Relaxed structures from a DFT study of cleavage through a sheet of V on Cu sites in the (111) plane of Cu (Fm-3m); 4.52 V per nm² or 1 per 4 primitive cells of the plane, neutral cell, cut between atomic planes 2.06 Å apart

They can include metastable forms, forms that only their symmetry keeps from distorting, and reference structures, such as a clean host or a free molecule. Many lattices were held, and may come from another functional. Learned potentials proposed many of the starting structures, and made any amorphous part.

A slab (27 Cu and 1 V atoms, net moment 3.2 μB), relaxed in r2SCAN with the first 4 atoms held:
28
Lattice="5.0534 0 0 2.5267 4.3764 0 0 0 24.9" pbc="T T F"
Cu 1.264 0.728 12.439
Cu 3.79 0.728 12.439
Cu 2.527 2.916 12.439
Cu 5.054 2.916 12.439
Cu 1.264 0.728 6.293
Cu 3.79 0.728 6.291
Cu 2.527 2.916 6.291
Cu 5.054 2.916 6.291
Cu 2.527 1.458 8.335
Cu 5.053 1.458 8.335
Cu 3.79 3.646 8.335
Cu 6.317 3.646 8.335
Cu 1.264 2.187 10.384
Cu 3.79 2.187 10.384
Cu 2.527 4.375 10.384
Cu 5.054 4.375 10.384
Cu 2.528 1.458 14.497
Cu 5.052 1.458 14.497
Cu 3.79 3.644 14.497
Cu 6.317 3.646 14.505
Cu 0.012 0.006 16.559
Cu 2.515 0.006 16.559
Cu 1.264 2.173 16.559
Cu 3.79 2.187 16.554
Cu 3.79 0.731 18.587
Cu 2.529 2.915 18.587
Cu 5.051 2.915 18.587
V 1.264 0.728 18.866

A periodic cell of the crystal with a sheet of the guest (Cu27V, net moment 2.9 μB), relaxed in r2SCAN with its height free:
{"group": "R-3m", "cell": {"a": 5.053, "c": 43.649}, "sites": [["Cu", "6c", 0, 0, 0.1429], ["Cu", "6c", 0, 0, 0.2858], ["Cu", "6c", 0, 0, 0.4295], ["Cu", "9e", 0, 0.5, 0], ["Cu", "18h", 0.0004, 0.5002, 0.857], ["Cu", "18h", 0.0009, 0.5004, 0.429], ["Cu", "18h", 0.0023, 0.5012, 0.2847], ["V", "3a", 0, 0, 0]]}
